Relaxed structures from a DFT study of these cases:
- pseudomorphic Ni on Cu(100)
- Ni (Fm-3m)

They can include metastable forms and reference structures, such as a clean host or a free molecule. Learned potentials proposed many of the starting structures, and made any amorphous part.

Whole layers (Cu9Ni, net moment 0.8 μB), relaxed in r2SCAN+rVV10 with the first 2 atoms held:
10
Lattice="2.5177 0 0 0 2.5177 0 0 0 36.2" pbc="T T F"
Cu 0 0 2
Cu 1.259 1.259 3.78
Cu 0 0 5.568
Cu 1.259 1.259 7.354
Cu 0 0 9.135
Cu 1.259 1.259 10.917
Cu 0 0 12.699
Cu 1.259 1.259 14.48
Cu 0 0 16.269
Ni 1.259 1.259 17.995

Whole layers (Cu9Ni, net moment 0.5 μB), relaxed in PBEsol with the first 2 atoms held:
10
Lattice="2.52 0 0 0 2.52 0 0 0 36.2326" pbc="T T F"
Cu 0 0 2.002
Cu 1.26 1.26 3.784
Cu 0 0 5.571
Cu 1.26 1.26 7.357
Cu 0 0 9.14
Cu 1.26 1.26 10.924
Cu 0 0 12.707
Cu 1.26 1.26 14.488
Cu 0 0 16.274
Ni 1.26 1.26 17.96

Whole layers (Cu9Ni, net moment 0.5 μB), relaxed in rev-vdW-DF2 with the first 2 atoms held:
10
Lattice="2.5511 0 0 0 2.5511 0 0 0 36.68" pbc="T T F"
Cu 0 0 2.026
Cu 1.276 1.276 3.83
Cu 0 0 5.64
Cu 1.276 1.276 7.449
Cu 0 0 9.254
Cu 1.276 1.276 11.06
Cu 0 0 12.865
Cu 1.276 1.276 14.667
Cu 0 0 16.476
Ni 1.276 1.276 18.184

Whole layers (Cu9Ni, net moment 0.6 μB), relaxed in RPBE with the first 2 atoms held:
10
Lattice="2.5973 0 0 0 2.5973 0 0 0 37.3439" pbc="T T F"
Cu 0 0 2.063
Cu 1.299 1.299 3.9
Cu 0 0 5.742
Cu 1.299 1.299 7.584
Cu 0 0 9.421
Cu 1.299 1.299 11.259
Cu 0 0 13.095
Cu 1.299 1.299 14.93
Cu 0 0 16.774
Ni 1.299 1.299 18.503

Whole layers (Cu9Ni2, net moment 1.4 μB), relaxed in r2SCAN+rVV10 with the first 2 atoms held:
11
Lattice="2.5177 0 0 0 2.5177 0 0 0 36.2" pbc="T T F"
Cu 0 0 2
Cu 1.259 1.259 3.78
Cu 0 0 5.568
Cu 1.259 1.259 7.353
Cu 0 0 9.135
Cu 1.259 1.259 10.916
Cu 0 0 12.697
Cu 1.259 1.259 14.475
Cu 0 0 16.251
Ni 1.259 1.259 18.013
Ni 0 0 19.593

Whole layers (Cu9Ni2, net moment 1.2 μB), relaxed in PBEsol with the first 2 atoms held:
11
Lattice="2.52 0 0 0 2.52 0 0 0 36.2326" pbc="T T F"
Cu 0 0 2.002
Cu 1.26 1.26 3.784
Cu 0 0 5.571
Cu 1.26 1.26 7.357
Cu 0 0 9.141
Cu 1.26 1.26 10.925
Cu 0 0 12.708
Cu 1.26 1.26 14.489
Cu 2.52 2.52 16.268
Ni 1.26 1.26 18.018
Ni 2.52 2.52 19.601

Whole layers (Cu9Ni2, net moment 1.2 μB), relaxed in rev-vdW-DF2 with the first 2 atoms held:
11
Lattice="2.5511 0 0 0 2.5511 0 0 0 36.68" pbc="T T F"
Cu 0 0 2.026
Cu 1.276 1.276 3.83
Cu 0 0 5.641
Cu 1.276 1.276 7.449
Cu 0 0 9.256
Cu 1.276 1.276 11.062
Cu 0 0 12.866
Cu 1.276 1.276 14.67
Cu 0 0 16.47
Ni 1.276 1.276 18.239
Ni 0 0 19.835

Whole layers (Cu9Ni2, net moment 1.3 μB), relaxed in RPBE with the first 2 atoms held:
11
Lattice="2.5973 0 0 0 2.5973 0 0 0 37.3439" pbc="T T F"
Cu 0 0 2.063
Cu 1.299 1.299 3.9
Cu 0 0 5.743
Cu 1.298 1.298 7.584
Cu 0 0 9.423
Cu 1.298 1.298 11.261
Cu 0 0 13.098
Cu 1.298 1.298 14.934
Cu 2.597 2.597 16.768
Ni 1.298 1.298 18.567
Ni 2.597 2.597 20.175

Whole layers (Cu9Ni3, net moment 2 μB), relaxed in r2SCAN+rVV10 with the first 2 atoms held:
12
Lattice="2.5177 0 0 0 2.5177 0 0 0 36.2" pbc="T T F"
Cu 0 0 2
Cu 1.259 1.259 3.78
Cu 0 0 5.568
Cu 1.259 1.259 7.352
Cu 0 0 9.134
Cu 1.259 1.259 10.916
Cu 0 0 12.697
Cu 1.259 1.259 14.475
Cu 0 0 16.249
Ni 1.259 1.259 17.981
Ni 0 0 19.65
Ni 1.259 1.259 21.255

Whole layers (Cu9Ni3, net moment 1.8 μB), relaxed in PBEsol with the first 2 atoms held:
12
Lattice="2.52 0 0 0 2.52 0 0 0 36.2326" pbc="T T F"
Cu 0 0 2.002
Cu 1.26 1.26 3.784
Cu 0 0 5.57
Cu 1.26 1.26 7.355
Cu 0 0 9.138
Cu 1.26 1.26 10.922
Cu 0 0 12.704
Cu 1.26 1.26 14.483
Cu 0 0 16.258
Ni 1.26 1.26 17.988
Ni 0 0 19.652
Ni 1.26 1.26 21.25

Whole layers (Cu9Ni3, net moment 1.8 μB), relaxed in rev-vdW-DF2 with the first 2 atoms held:
12
Lattice="2.5511 0 0 0 2.5511 0 0 0 36.68" pbc="T T F"
Cu 0 0 2.026
Cu 1.276 1.276 3.83
Cu 0 0 5.64
Cu 1.276 1.276 7.448
Cu 0 0 9.254
Cu 1.276 1.276 11.061
Cu 0 0 12.866
Cu 1.276 1.276 14.668
Cu 0 0 16.466
Ni 1.276 1.276 18.214
Ni 0 0 19.889
Ni 1.276 1.276 21.502

Whole layers (Cu9Ni3, net moment 1.9 μB), relaxed in RPBE with the first 2 atoms held:
12
Lattice="2.5973 0 0 0 2.5973 0 0 0 37.3439" pbc="T T F"
Cu 0 0 2.063
Cu 1.299 1.299 3.9
Cu 0 0 5.742
Cu 1.299 1.299 7.584
Cu 0 0 9.422
Cu 1.299 1.299 11.261
Cu 0 0 13.099
Cu 1.299 1.299 14.934
Cu 0 0 16.766
Ni 1.299 1.299 18.542
Ni 0 0 20.24
Ni 1.299 1.299 21.865

Whole layers (Cu9Ni), relaxed in r2SCAN+rVV10 with the first 2 atoms held:
10
Lattice="2.5177 0 0 0 2.5177 0 0 0 36.2" pbc="T T F"
Cu 0 0 2
Cu 1.259 1.259 3.78
Cu 0 0 5.566
Cu 1.259 1.259 7.349
Cu 0 0 9.128
Cu 1.259 1.259 10.908
Cu 0 0 12.684
Cu 1.259 1.259 14.457
Ni 0 0 16.174
Cu 1.259 1.259 17.839

Whole layers (Cu9Ni), relaxed in PBEsol with the first 2 atoms held:
10
Lattice="2.52 0 0 0 2.52 0 0 0 36.2326" pbc="T T F"
Cu 0 0 2.002
Cu 1.26 1.26 3.784
Cu 0 0 5.571
Cu 1.26 1.26 7.357
Cu 0 0 9.14
Cu 1.26 1.26 10.923
Cu 0 0 12.703
Cu 1.26 1.26 14.48
Ni 0 0 16.198
Cu 1.26 1.26 17.861

Whole layers (Cu9Ni), relaxed in rev-vdW-DF2 with the first 2 atoms held:
10
Lattice="2.5511 0 0 0 2.5511 0 0 0 36.68" pbc="T T F"
Cu 0 0 2.026
Cu 1.276 1.276 3.83
Cu 0 0 5.64
Cu 1.276 1.276 7.449
Cu 0 0 9.254
Cu 1.276 1.276 11.059
Cu 0 0 12.861
Cu 1.276 1.276 14.659
Ni 0 0 16.392
Cu 1.276 1.276 18.076

Whole layers (Cu9Ni), relaxed in RPBE with the first 2 atoms held:
10
Lattice="2.5973 0 0 0 2.5973 0 0 0 37.3439" pbc="T T F"
Cu 0 0 2.063
Cu 1.299 1.299 3.9
Cu 0 0 5.743
Cu 1.299 1.299 7.585
Cu 0 0 9.422
Cu 1.299 1.299 11.259
Cu 0 0 13.093
Cu 1.299 1.299 14.924
Ni 0 0 16.684
Cu 1.299 1.299 18.384
